Relaxed structures from a DFT study of one N2 molecule in porous organosilicate glass (SiCOH) with two methyl groups to three Si (modelled as Si27C18O45H54)

They can include metastable forms, forms that only their symmetry keeps from distorting, and reference structures, such as a clean host or a free molecule. Many lattices were held, and may come from another functional. Learned potentials proposed many of the starting structures, and made any amorphous part.

A cell of the film with one added N2 (18 C, 54 H, 2 N, 45 O and 27 Si atoms), relaxed in r2SCAN+rVV10:
146
Lattice="12.8993 0.5674 -0.1927 0.5635 13.8189 0.6323 -0.2116 0.6282 13.1266" pbc="T T T"
H 8.153 2.714 0.011
O 0.83 2.92 0.452
H 3.879 0.508 0.621
O 10.139 6.697 0.551
N 3.077 9.821 0.711
C 7.65 2.1 0.765
O 1.094 12.352 0.8
H 6.643 2.497 0.923
Si 8.198 14.162 0.864
O 6.985 10.692 1.024
O 9.671 13.493 1.072
O 1.942 6.127 1.263
O 0.834 0.642 1.746
H 8.209 2.209 1.7
O 11.069 11.353 1.67
O 7.124 13.275 1.71
Si 0.513 2.213 1.862
O 12.376 6.653 1.956
H 4.354 11.988 2.019
O 11.857 3.053 2.061
Si 10.75 6.618 2.059
Si 6.779 11.763 2.228
Si 10.69 12.863 2.152
O 12.038 13.739 2.211
H 0.827 8.857 2.342
Si 0.752 12.971 2.261
Si 1.011 6.44 2.561
O 10.346 5.163 2.695
H 10.47 8.948 2.783
C 5.046 11.722 2.825
O 1.45 2.852 3.025
H 8.995 8.014 3.058
C 10.087 7.974 3.104
C 1.158 8.175 3.131
H 4.777 10.725 3.188
Si 11.163 3.899 3.268
H 2.189 8.429 3.395
O 7.829 11.366 3.412
H 2.44 11.598 3.4
H 0.817 10.93 3.587
C 1.393 11.86 3.572
H 4.909 12.434 3.645
O 10.023 12.833 3.622
H 7.224 2.719 3.655
O 1.476 5.421 3.748
H 5.634 2.036 4.034
H 0.532 8.341 4.014
O 10.151 2.948 4.082
H 10.375 7.821 4.149
Si 1.091 3.923 4.204
O 12.374 4.391 4.254
C 6.596 2.336 4.463
Si 8.77 12.183 4.459
H 12.596 1.2 4.614
H 1.311 12.325 4.558
H 11.91 13.811 4.878
H 2.329 0.564 5.088
O 7.875 13.39 5.077
H 6.407 3.162 5.157
Si 7.401 0.929 5.335
H 10.019 10.265 5.331
Si 10.378 1.94 5.357
O 1.888 3.566 5.546
O 8.969 1.213 5.648
C 12.258 14.526 5.627
H 3.852 1.091 5.826
C 9.425 11.075 5.766
C 2.794 0.892 6.024
H 8.615 10.631 6.352
H 10.067 11.639 6.451
H 12.548 13.982 6.532
Si 1.965 2.395 6.686
O 10.749 2.844 6.651
O 6.674 0.659 6.761
H 12.251 5.548 6.782
O 0.449 2.039 7.147
H 3.303 13.886 7.374
Si 12.001 3.256 7.596
C 12.127 5.084 7.765
O 2.759 3.032 7.947
H 8.021 3.306 7.876
Si 6.591 1.329 8.239
H 11.221 5.499 8.22
O 5.189 2.137 8.345
H 11.946 12.425 8.472
H 8.953 1.98 8.569
C 7.981 2.481 8.595
H 0.078 4.794 8.587
O 11.734 2.536 9.033
Si 3.844 2.653 9.09
H 10.314 12.399 9.173
C 11.344 12.734 9.332
H 11.349 13.829 9.369
H 4.514 4.976 9.492
H 7.846 2.908 9.595
O 7.155 13.915 9.932
O 3.245 1.436 9.992
C 4.183 4.141 10.117
H 9.531 5.841 10.218
Si 11.988 2.692 10.621
H 3.28 4.455 10.651
O 12.275 10.414 10.746
O 12.837 4.075 10.848
H 8.491 7.128 10.845
H 4.967 3.946 10.857
Si 12.036 12.031 10.876
C 9.135 6.293 11.133
H 9.739 3.488 11.218
H 3.621 7.35 11.176
H 7.461 9.126 11.168
O 0.014 0.915 11.349
H 9.874 1.726 11.362
O 0.566 12.141 11.448
C 10.396 2.674 11.54
O 11.314 8.073 11.521
Si 6.924 13.536 11.475
H 8.512 5.55 11.639
O 7.583 12.093 11.749
O 5.349 13.464 11.831
Si 12.296 9.295 11.919
H 5.882 9.455 11.89
O 1.181 5.601 12.045
Si 4.019 14.387 11.983
C 6.947 9.343 12.11
O 11.007 12.254 12.14
O 2.788 13.341 12.14
Si 10.499 6.849 12.23
C 3.553 7.121 12.243
Si 0.094 4.448 12.344
H 4.104 6.193 12.424
O 0.9 8.207 12.353
Si 1.196 13.306 12.371
O 7.621 14.68 12.406
O 11.55 5.64 12.516
H 10.553 2.767 12.621
H 4.451 2.342 12.722
C 3.575 1.689 12.808
Si 1.811 6.921 12.775
H 4.05 7.918 12.799
H 7.082 8.489 12.78
Si 7.624 10.882 12.837
H 2.688 2.328 12.874
N 3.514 10.494 12.936
O 11.738 10.007 13.285
O 9.18 10.657 13.251
Si 10.675 11.239 13.369

A cell of the film with one added N2 (18 C, 54 H, 2 N, 45 O and 27 Si atoms), relaxed in r2SCAN+rVV10:
146
Lattice="12.8993 0.5674 -0.1927 0.5635 13.8189 0.6323 -0.2116 0.6282 13.1266" pbc="T T T"
H 8.136 2.736 0.041
Si 7.608 0.36 0.205
O 0.843 2.906 0.457
H 3.865 0.447 0.626
O 10.192 6.708 0.6
C 7.621 2.105 0.771
O 1.088 12.308 0.795
H 6.611 2.5 0.918
O 7.029 10.688 1.003
O 9.643 13.505 1.037
N 7.124 5.5 1.192
O 2.006 6.1 1.262
O 0.811 0.613 1.728
H 8.162 2.192 1.719
O 10.986 11.337 1.668
O 7.09 13.28 1.661
H 4.323 11.808 1.824
Si 0.521 2.188 1.861
O 12.445 6.653 1.978
O 11.872 3.047 2.076
Si 10.82 6.631 2.1
Si 10.643 12.863 2.128
N 7.159 5.84 2.249
Si 6.744 11.769 2.181
Si 0.726 12.942 2.248
O 12.011 13.708 2.182
H 0.98 8.83 2.331
Si 1.089 6.412 2.569
O 10.401 5.179 2.734
C 4.984 11.68 2.689
H 10.587 8.96 2.841
O 1.476 2.806 3.022
C 1.281 8.147 3.132
H 9.095 8.052 3.124
H 4.764 10.707 3.14
C 10.187 7.991 3.158
Si 11.203 3.899 3.293
H 2.317 8.367 3.406
O 7.743 11.414 3.42
H 2.393 11.555 3.399
H 4.752 12.457 3.424
H 7.234 2.793 3.647
H 0.759 10.919 3.604
C 1.352 11.838 3.573
O 9.96 12.863 3.591
O 1.547 5.377 3.744
H 0.651 8.346 4.005
H 5.625 2.194 4.088
O 10.178 2.964 4.11
Si 1.145 3.884 4.202
H 10.483 7.822 4.199
O 12.429 4.372 4.269
Si 8.699 12.244 4.441
C 6.618 2.442 4.478
H 12.588 1.162 4.623
H 1.284 12.316 4.553
H 11.88 13.808 4.846
O 7.818 13.475 5.037
H 2.372 0.494 5.154
H 6.501 3.276 5.178
Si 7.38 0.994 5.321
H 9.946 10.341 5.341
Si 10.379 1.928 5.366
O 1.95 3.517 5.537
O 8.956 1.224 5.639
C 12.237 14.497 5.615
C 9.348 11.153 5.766
H 3.891 1.046 5.883
C 2.833 0.85 6.082
H 8.535 10.71 6.348
H 9.983 11.725 6.45
H 12.506 13.924 6.508
O 6.642 0.723 6.743
Si 1.989 2.364 6.697
O 10.757 2.797 6.681
H 12.211 5.512 6.767
O 0.46 2.015 7.113
H 3.342 13.864 7.455
Si 12.026 3.222 7.599
C 12.129 5.052 7.756
H 7.988 3.361 7.891
O 2.739 3.022 7.975
Si 6.581 1.364 8.235
H 11.235 5.454 8.243
O 5.176 2.159 8.386
H 8.943 2.028 8.539
H 0.098 4.78 8.546
H 11.894 12.379 8.468
C 7.968 2.52 8.592
O 11.803 2.502 9.043
Si 3.817 2.646 9.126
H 10.274 12.328 9.194
C 11.298 12.689 9.332
H 11.277 13.785 9.352
H 7.844 2.923 9.604
H 4.461 4.968 9.55
O 7.169 13.929 9.906
O 3.224 1.408 10.005
C 4.132 4.128 10.169
H 9.489 5.877 10.268
Si 12.037 2.68 10.632
H 3.224 4.434 10.699
O 12.282 10.408 10.766
H 4.913 3.935 10.913
Si 12.022 12.024 10.878
O -0.041 3.513 11.044
H 8.447 7.115 10.983
H 3.605 7.353 11.133
H 7.371 9.201 11.064
H 9.774 3.46 11.188
C 9.124 6.289 11.214
O 0.079 0.926 11.387
H 9.919 1.703 11.364
O 0.543 12.165 11.419
Si 6.936 13.558 11.45
C 10.433 2.657 11.531
O 11.31 8.077 11.537
O 7.035 0.907 11.743
H 8.543 5.515 11.725
O 7.635 12.137 11.744
H 5.82 9.585 11.819
O 5.363 13.442 11.802
Si 12.297 9.291 11.941
C 6.882 9.411 12.02
Si 4.019 14.342 11.983
O 1.222 5.59 12.056
O 2.805 13.274 12.142
C 3.556 7.216 12.216
O 11.006 12.249 12.151
Si 10.517 6.852 12.268
Si 0.121 4.447 12.351
O 0.893 8.193 12.386
Si 1.21 13.282 12.373
O 11.583 5.649 12.529
H 4.203 6.375 12.483
H 10.574 2.769 12.613
H 4.441 2.29 12.74
H 3.955 8.116 12.693
H 6.975 8.527 12.658
C 3.568 1.634 12.817
Si 1.837 6.922 12.775
Si 7.634 10.893 12.793
H 2.678 2.269 12.878
O 9.184 10.596 13.184
O 11.745 10.008 13.307
Si 10.658 11.22 13.363

A cell of the film with one added N2 (18 C, 54 H, 2 N, 45 O and 27 Si atoms), relaxed in r2SCAN+rVV10:
146
Lattice="12.8993 0.5674 -0.1927 0.5635 13.8189 0.6323 -0.2116 0.6282 13.1266" pbc="T T T"
H 8.194 2.714 -0.011
Si 7.627 0.356 0.221
O 0.848 2.941 0.467
H 3.835 0.42 0.617
O 10.149 6.666 0.563
C 7.663 2.117 0.737
O 1.119 12.297 0.809
H 6.659 2.532 0.862
O 6.994 10.725 1.021
O 9.654 13.489 1.07
O 1.946 6.114 1.222
N 4.363 4.011 1.62
O 0.828 0.628 1.709
H 8.199 2.228 1.685
O 11.028 11.334 1.679
O 7.101 13.309 1.702
Si 0.525 2.199 1.858
H 4.332 11.849 1.924
O 12.392 6.656 1.959
O 11.873 3.042 2.071
Si 10.767 6.607 2.068
Si 10.675 12.855 2.147
Si 6.758 11.796 2.218
O 12.036 13.714 2.183
H 0.923 8.842 2.293
Si 0.752 12.951 2.252
Si 1.037 6.424 2.536
N 4.518 4.482 2.615
O 10.371 5.153 2.711
H 10.457 8.939 2.783
C 5.012 11.719 2.773
O 1.469 2.81 3.033
H 9.004 7.977 3.083
C 10.098 7.96 3.112
C 1.23 8.16 3.093
H 4.796 10.749 3.233
Si 11.19 3.891 3.283
H 2.269 8.38 3.359
O 7.79 11.416 3.423
H 2.429 11.606 3.437
H 4.802 12.5 3.511
H 7.247 2.762 3.647
H 0.804 10.942 3.629
C 1.381 11.871 3.594
O 10.016 12.843 3.621
O 1.514 5.393 3.707
H 0.607 8.361 3.97
H 5.653 2.101 4.051
O 10.18 2.949 4.107
Si 1.125 3.905 4.196
H 10.404 7.815 4.155
O 12.41 4.387 4.257
C 6.623 2.395 4.466
Si 8.749 12.222 4.46
H 12.602 1.171 4.646
H 1.292 12.36 4.568
H 11.896 13.809 4.887
H 2.408 0.572 5.079
O 7.878 13.451 5.071
H 6.451 3.232 5.152
Si 7.409 0.979 5.342
H 9.928 10.265 5.346
Si 10.396 1.943 5.385
O 1.93 3.564 5.538
C 12.254 14.508 5.647
O 8.975 1.243 5.682
H 3.919 1.108 5.835
C 9.382 11.111 5.776
C 2.861 0.901 6.021
H 8.564 10.718 6.387
H 10.064 11.657 6.436
H 12.529 13.947 6.545
Si 2.008 2.39 6.679
O 10.789 2.843 6.676
O 6.657 0.712 6.756
H 12.285 5.533 6.823
O 0.49 2.013 7.115
H 3.37 13.891 7.367
Si 12.061 3.228 7.607
C 12.211 5.051 7.804
H 8 3.348 7.9
O 2.771 3.032 7.957
Si 6.597 1.348 8.25
H 11.34 5.468 8.32
O 5.189 2.136 8.405
H 11.877 12.433 8.481
H 8.956 2.017 8.553
C 7.981 2.509 8.604
H 0.202 4.74 8.58
O 11.82 2.483 9.037
Si 3.825 2.638 9.126
H 10.255 12.402 9.204
C 11.286 12.739 9.35
H 11.289 13.834 9.389
H 7.855 2.916 9.614
H 4.493 4.95 9.57
O 7.196 13.911 9.916
O 3.207 1.404 9.994
C 4.144 4.111 10.18
H 9.482 5.841 10.225
Si 12.041 2.654 10.629
H 3.234 4.426 10.701
O 12.216 10.41 10.74
H 4.912 3.903 10.933
H 8.425 7.07 10.932
Si 11.994 12.029 10.883
O -0.026 3.478 11.051
H 3.56 7.423 11.109
H 9.779 3.449 11.168
C 9.108 6.25 11.168
H 7.385 9.132 11.168
H 9.912 1.69 11.344
O 0.065 0.891 11.391
O 0.532 12.127 11.445
C 10.429 2.642 11.516
O 11.261 8.069 11.51
Si 6.939 13.535 11.456
H 8.531 5.47 11.674
O 7.606 12.096 11.741
O 5.361 13.446 11.787
Si 12.247 9.287 11.909
H 5.822 9.517 11.897
O 1.201 5.594 12.012
Si 4.01 14.333 11.969
C 6.885 9.37 12.112
O 2.803 13.254 12.118
Si 10.489 6.826 12.232
C 3.517 7.248 12.188
O 10.981 12.252 12.159
Si 0.117 4.443 12.337
O 0.849 8.195 12.33
H 4.168 6.4 12.422
Si 1.212 13.254 12.377
O 7.614 14.684 12.395
O 11.57 5.637 12.491
H 10.565 2.751 12.598
H 4.433 2.261 12.75
Si 1.798 6.933 12.734
H 3.914 8.133 12.693
C 3.552 1.613 12.81
H 6.991 8.514 12.784
Si 7.612 10.889 12.833
H 2.671 2.261 12.869
O 9.162 10.623 13.243
O 11.714 9.994 13.286
Si 10.649 11.223 13.376

A cell of the film with one added N2 (18 C, 54 H, 2 N, 45 O and 27 Si atoms), relaxed in r2SCAN+rVV10:
146
Lattice="12.8993 0.5674 -0.1927 0.5635 13.8189 0.6323 -0.2116 0.6282 13.1266" pbc="T T T"
H 8.197 2.718 0.008
Si 7.619 0.356 0.188
O 0.862 2.911 0.446
H 3.872 0.427 0.608
O 10.187 6.674 0.578
C 7.638 2.111 0.727
H 6.633 2.528 0.83
O 1.106 12.297 0.783
O 7.049 10.701 1.005
O 9.651 13.501 1.042
O 1.988 6.08 1.245
O 0.825 0.61 1.704
H 8.144 2.201 1.694
O 10.999 11.333 1.66
O 7.094 13.294 1.653
Si 0.535 2.185 1.844
H 4.335 11.807 1.82
O 12.43 6.644 1.972
O 11.886 3.042 2.056
Si 10.805 6.608 2.083
Si 10.658 12.858 2.125
Si 6.756 11.783 2.178
Si 0.742 12.938 2.233
O 12.027 13.703 2.168
H 0.975 8.818 2.309
Si 1.078 6.4 2.555
O 10.399 5.157 2.725
C 4.995 11.686 2.685
H 10.518 8.943 2.792
O 1.486 2.797 3.011
H 9.054 7.998 3.092
C 10.147 7.968 3.125
C 1.276 8.136 3.111
H 4.781 10.714 3.141
Si 11.21 3.882 3.279
H 2.314 8.354 3.382
O 7.754 11.436 3.421
H 2.409 11.555 3.39
H 4.758 12.465 3.417
H 0.775 10.919 3.595
C 1.368 11.838 3.562
O 9.991 12.851 3.595
H 7.284 2.852 3.681
O 1.541 5.369 3.731
H 0.649 8.34 3.985
H 5.669 2.25 4.097
O 10.195 2.935 4.093
Si 1.149 3.874 4.192
H 10.449 7.825 4.168
O 12.434 4.356 4.257
Si 8.711 12.268 4.44
C 6.659 2.487 4.5
H 1.298 12.319 4.541
H 12.614 1.142 4.652
H 11.901 13.797 4.865
O 7.843 13.524 5.003
H 2.399 0.491 5.129
H 6.539 3.307 5.216
Si 7.406 1.018 5.321
Si 10.405 1.927 5.37
H 9.869 10.334 5.406
O 1.956 3.51 5.527
C 12.256 14.484 5.636
O 8.981 1.23 5.663
C 9.316 11.193 5.798
H 3.918 1.042 5.858
C 2.86 0.844 6.057
H 8.483 10.819 6.401
H 9.984 11.756 6.46
H 12.513 13.911 6.532
O 6.657 0.719 6.731
Si 2.016 2.353 6.683
O 10.794 2.824 6.664
H 12.283 5.517 6.789
O 0.493 1.995 7.117
H 3.371 13.855 7.427
Si 12.063 3.22 7.595
C 12.206 5.046 7.773
H 8.055 3.312 7.899
O 2.778 3.009 7.955
Si 6.606 1.34 8.232
H 11.328 5.463 8.278
O 5.212 2.152 8.395
N 10.34 9.021 8.39
H 11.872 12.343 8.455
H 8.976 1.959 8.555
C 8.011 2.471 8.6
H 0.19 4.746 8.553
O 11.816 2.488 9.031
Si 3.842 2.63 9.118
N 9.576 9.315 9.143
H 10.262 12.365 9.206
C 11.302 12.686 9.324
H 11.325 13.782 9.33
H 7.887 2.876 9.611
H 4.468 4.954 9.552
O 7.181 13.893 9.888
O 3.243 1.386 9.985
C 4.142 4.11 10.168
H 9.516 5.899 10.217
Si 12.057 2.663 10.62
H 3.23 4.41 10.696
O 12.278 10.398 10.755
H 4.922 3.92 10.913
Si 12.024 12.015 10.869
O -0.017 3.493 11.031
H 8.466 7.12 10.951
H 3.617 7.342 11.132
H 7.363 9.136 11.12
H 9.798 3.446 11.185
C 9.142 6.29 11.169
O 0.099 0.908 11.37
H 9.939 1.687 11.353
O 0.55 12.147 11.411
Si 6.95 13.526 11.434
C 10.455 2.64 11.524
O 11.326 8.064 11.533
H 8.559 5.502 11.656
O 7.639 12.1 11.726
O 5.377 13.421 11.79
Si 12.306 9.285 11.935
H 5.817 9.55 11.872
O 1.217 5.592 12.025
Si 4.032 14.321 11.965
C 6.879 9.377 12.071
O 11.011 12.242 12.143
O 2.819 13.25 12.12
Si 10.525 6.834 12.247
C 3.56 7.201 12.215
Si 0.132 4.437 12.332
O 0.906 8.195 12.373
Si 1.225 13.263 12.359
O 7.62 14.693 12.358
O 11.586 5.626 12.502
H 4.202 6.357 12.483
H 10.6 2.747 12.605
H 4.439 2.276 12.723
H 3.961 8.098 12.697
H 6.972 8.514 12.738
C 3.571 1.612 12.798
Si 1.837 6.914 12.76
Si 7.642 10.875 12.798
H 2.676 2.241 12.858
O 9.195 10.584 13.183
O 11.755 10.003 13.3
Si 10.666 11.213 13.356

A cell of the film with one added N2 (18 C, 54 H, 2 N, 45 O and 27 Si atoms), relaxed in r2SCAN+rVV10:
146
Lattice="12.8993 0.5674 -0.1927 0.5635 13.8189 0.6323 -0.2116 0.6282 13.1266" pbc="T T T"
H 8.202 2.724 0.045
Si 7.631 0.36 0.226
O 0.865 2.932 0.46
H 3.881 0.448 0.626
O 10.19 6.697 0.589
C 7.651 2.114 0.767
O 1.114 12.321 0.809
H 6.644 2.529 0.878
O 7.038 10.707 1.036
O 9.661 13.501 1.081
O 1.995 6.115 1.243
O 0.833 0.636 1.728
H 8.163 2.206 1.731
O 11.034 11.345 1.688
O 7.102 13.299 1.687
Si 0.541 2.211 1.862
H 4.343 11.827 1.877
O 12.44 6.663 1.972
O 11.891 3.068 2.075
Si 10.815 6.634 2.092
Si 6.764 11.789 2.215
Si 10.678 12.864 2.159
O 12.038 13.723 2.202
H 0.999 8.846 2.291
Si 0.754 12.962 2.259
Si 1.085 6.429 2.554
O 10.406 5.187 2.74
C 5.009 11.7 2.738
H 10.545 8.971 2.802
O 1.493 2.827 3.026
H 9.079 8.035 3.117
C 10.172 7.999 3.138
C 1.273 8.167 3.106
H 4.792 10.728 3.191
Si 11.218 3.912 3.296
H 2.302 8.384 3.409
O 7.775 11.435 3.445
H 2.431 11.593 3.419
H 4.782 12.478 3.473
H 0.802 10.938 3.609
C 1.387 11.864 3.586
O 10.014 12.846 3.631
H 7.283 2.859 3.71
O 1.552 5.401 3.733
H 0.618 8.377 3.957
H 5.672 2.242 4.119
O 10.205 2.966 4.114
Si 1.157 3.908 4.202
H 10.485 7.855 4.178
O 12.443 4.391 4.27
C 6.66 2.485 4.526
Si 8.727 12.266 4.47
H 12.617 1.173 4.625
H 1.306 12.339 4.567
H 11.91 13.803 4.898
O 7.857 13.524 5.025
H 2.399 0.542 5.1
H 6.531 3.301 5.245
Si 7.419 1.02 5.341
Si 10.415 1.948 5.382
H 9.871 10.329 5.444
O 1.962 3.547 5.539
C 12.274 14.513 5.644
O 8.995 1.241 5.669
C 9.327 11.195 5.833
H 3.917 1.062 5.853
C 2.855 0.872 6.039
N 12.808 10.256 6.145
H 8.495 10.833 6.444
H 10.003 11.758 6.486
H 12.562 13.965 6.547
Si 2.02 2.378 6.684
O 10.797 2.835 6.684
O 6.681 0.717 6.758
H 12.274 5.527 6.8
N 0.508 10.454 6.879
O 0.498 2.02 7.12
H 3.35 13.869 7.392
Si 12.068 3.234 7.61
C 12.2 5.06 7.787
H 8.026 3.348 7.907
O 2.788 3.02 7.96
Si 6.619 1.35 8.253
H 11.32 5.472 8.291
O 5.212 2.138 8.408
H 11.909 12.491 8.494
H 8.979 2.018 8.563
C 8.003 2.51 8.611
H 0.182 4.767 8.565
O 11.831 2.498 9.045
Si 3.846 2.638 9.127
H 10.283 12.385 9.206
C 11.301 12.753 9.365
H 11.267 13.847 9.429
H 4.498 4.958 9.548
H 7.876 2.917 9.62
O 7.215 13.912 9.92
O 3.234 1.408 10.004
C 4.16 4.122 10.168
H 9.514 5.865 10.254
Si 12.064 2.675 10.635
H 3.249 4.435 10.69
O 12.264 10.427 10.758
H 4.934 3.928 10.918
Si 12.025 12.045 10.892
O -0.017 3.51 11.047
H 8.458 7.099 10.957
H 3.606 7.377 11.12
H 9.8 3.45 11.193
C 9.139 6.279 11.196
H 7.405 9.148 11.154
O 0.108 0.924 11.39
H 9.948 1.693 11.368
O 0.557 12.16 11.442
C 10.46 2.648 11.536
O 11.302 8.089 11.53
Si 6.963 13.545 11.463
H 8.561 5.501 11.705
O 7.637 12.112 11.758
O 5.385 13.451 11.8
Si 12.292 9.304 11.928
H 5.847 9.542 11.888
O 1.232 5.603 12.034
Si 4.037 14.343 11.983
C 6.909 9.384 12.1
O 2.828 13.267 12.146
C 3.556 7.241 12.204
O 11.014 12.265 12.17
Si 0.139 4.457 12.345
Si 10.523 6.853 12.257
O 0.891 8.205 12.357
Si 1.234 13.28 12.383
O 7.633 14.703 12.396
O 11.598 5.657 12.514
H 4.207 6.405 12.473
H 10.603 2.759 12.617
H 4.451 2.294 12.74
H 3.947 8.145 12.68
C 3.58 1.634 12.816
Si 1.837 6.939 12.756
H 7.007 8.521 12.766
Si 7.647 10.891 12.834
H 2.688 2.266 12.878
O 9.2 10.617 13.23
O 11.757 10.015 13.304
Si 10.678 11.233 13.383

A cell of the film with one added N2 (18 C, 54 H, 2 N, 45 O and 27 Si atoms), relaxed in r2SCAN+rVV10:
146
Lattice="12.8993 0.5674 -0.1927 0.5635 13.8189 0.6323 -0.2116 0.6282 13.1266" pbc="T T T"
H 8.182 2.683 -0.008
O 0.813 2.912 0.46
O 10.12 6.642 0.537
H 3.834 0.387 0.578
C 7.613 2.083 0.709
H 6.605 2.5 0.791
O 1.144 12.275 0.83
Si 8.168 14.142 0.82
O 6.976 10.675 1.02
O 9.641 13.48 1.048
O 1.917 6.128 1.218
O 0.811 0.616 1.733
H 8.102 2.185 1.683
O 11 11.314 1.665
O 7.082 13.266 1.663
Si 0.499 2.188 1.863
O 12.356 6.644 1.941
H 4.312 11.812 1.918
Si 10.73 6.588 2.046
O 11.846 3.023 2.077
Si 10.658 12.84 2.124
Si 6.741 11.761 2.204
O 12.025 13.689 2.157
H 0.854 8.853 2.275
Si 0.745 12.935 2.263
Si 0.996 6.435 2.523
O 10.338 5.136 2.696
H 10.422 8.92 2.759
C 4.996 11.689 2.765
O 1.441 2.826 3.026
H 8.959 7.967 3.038
C 10.052 7.942 3.083
C 1.162 8.175 3.077
H 4.784 10.722 3.232
Si 11.163 3.883 3.282
H 2.195 8.408 3.353
O 7.775 11.402 3.413
H 2.404 11.569 3.443
H 4.789 12.475 3.498
H 0.77 10.933 3.649
C 1.362 11.853 3.61
O 9.999 12.835 3.598
H 7.359 2.844 3.719
O 1.477 5.415 3.701
H 0.528 8.368 3.949
H 5.737 2.18 3.974
O 10.165 2.942 4.125
H 10.343 7.796 4.129
Si 1.094 3.925 4.184
O 12.38 4.397 4.248
Si 8.727 12.23 4.441
C 6.677 2.44 4.471
H 12.596 1.145 4.587
H 1.289 12.342 4.585
H 11.886 13.79 4.818
H 2.418 0.566 5.022
O 7.853 13.474 5.017
H 6.466 3.24 5.189
Si 7.41 0.979 5.321
Si 10.402 1.9 5.371
H 9.915 10.303 5.377
H 3.934 1.33 5.53
O 1.897 3.599 5.53
C 12.252 14.473 5.588
O 8.982 1.198 5.674
C 9.353 11.149 5.784
C 2.957 0.984 5.88
H 8.532 10.757 6.392
H 10.019 11.716 6.443
H 12.537 13.894 6.472
Si 2.034 2.389 6.624
O 6.647 0.692 6.726
O 10.822 2.757 6.682
H 12.282 5.456 6.789
O 0.535 1.94 7.067
H 3.699 14.002 7.234
Si 12.113 3.149 7.584
C 12.241 4.975 7.771
O 2.789 3.012 7.917
H 7.992 3.308 7.882
Si 6.596 1.304 8.23
H 11.373 5.374 8.307
O 5.187 2.083 8.411
H 8.955 1.978 8.525
H 0.238 4.685 8.527
H 11.823 12.414 8.473
C 7.979 2.467 8.584
N 1.803 12.188 8.62
O 11.906 2.41 9.021
N 2.845 12.239 9.005
Si 3.817 2.603 9.103
H 10.211 12.431 9.225
C 11.254 12.742 9.348
H 11.287 13.836 9.378
H 4.486 4.913 9.549
H 7.858 2.871 9.595
O 7.209 13.854 9.883
O 3.166 1.376 9.96
C 4.133 4.076 10.159
H 9.489 5.842 10.182
Si 12.062 2.628 10.616
H 3.22 4.394 10.674
O 12.2 10.408 10.726
H 4.897 3.869 10.916
H 8.413 7.049 10.899
Si 11.963 12.025 10.877
O -0.03 3.466 11.037
H 9.779 3.419 11.081
C 9.104 6.234 11.129
H 3.57 7.35 11.112
H 7.355 9.09 11.16
H 9.914 1.663 11.284
O 0.076 0.888 11.441
Si 6.928 13.493 11.423
C 10.424 2.619 11.454
O 11.244 8.061 11.493
O 0.492 12.129 11.463
H 8.533 5.44 11.621
O 7.575 12.051 11.733
O 5.344 13.426 11.735
Si 12.233 9.277 11.889
H 5.802 9.455 11.917
Si 3.989 14.301 11.93
O 1.194 5.573 12.022
C 6.869 9.321 12.112
O 10.941 12.233 12.147
O 2.789 13.214 12.093
Si 10.473 6.812 12.207
C 3.505 7.227 12.197
Si 0.103 4.425 12.329
O 0.835 8.18 12.301
Si 1.205 13.237 12.394
O 7.602 14.645 12.361
H 10.535 2.743 12.538
O 11.555 5.625 12.47
H 4.156 6.396 12.485
H 4.396 2.246 12.704
Si 1.78 6.925 12.73
H 3.887 8.137 12.668
C 3.529 1.581 12.774
H 2.633 2.207 12.843
H 6.996 8.465 12.782
Si 7.591 10.846 12.826
O 9.143 10.585 13.232
O 11.701 9.98 13.27
Si 10.624 11.199 13.363
